Relaxed crystal structures

Hf3AlC4 (Pm-3m), relaxed in r2SCAN:
{"group": "Pm-3m", "cell": {"a": 4.579}, "sites": [["Hf", "3c", 0, 0.5, 0.5], ["Al", "1a", 0, 0, 0], ["C", "1b", 0.5, 0.5, 0.5], ["C", "3d", 0.5, 0, 0]]}

Ti3GaC4 (Pm-3m), relaxed in PBEsol:
{"group": "Pm-3m", "cell": {"a": 4.316}, "sites": [["Ti", "3c", 0, 0.5, 0.5], ["Ga", "1a", 0, 0, 0], ["C", "1b", 0.5, 0.5, 0.5], ["C", "3d", 0.5, 0, 0]]}

Ta3AlC4 (Pm-3m), relaxed in r2SCAN:
{"group": "Pm-3m", "cell": {"a": 4.422}, "sites": [["Ta", "3c", 0, 0.5, 0.5], ["Al", "1a", 0, 0, 0], ["C", "1b", 0.5, 0.5, 0.5], ["C", "3d", 0.5, 0, 0]]}
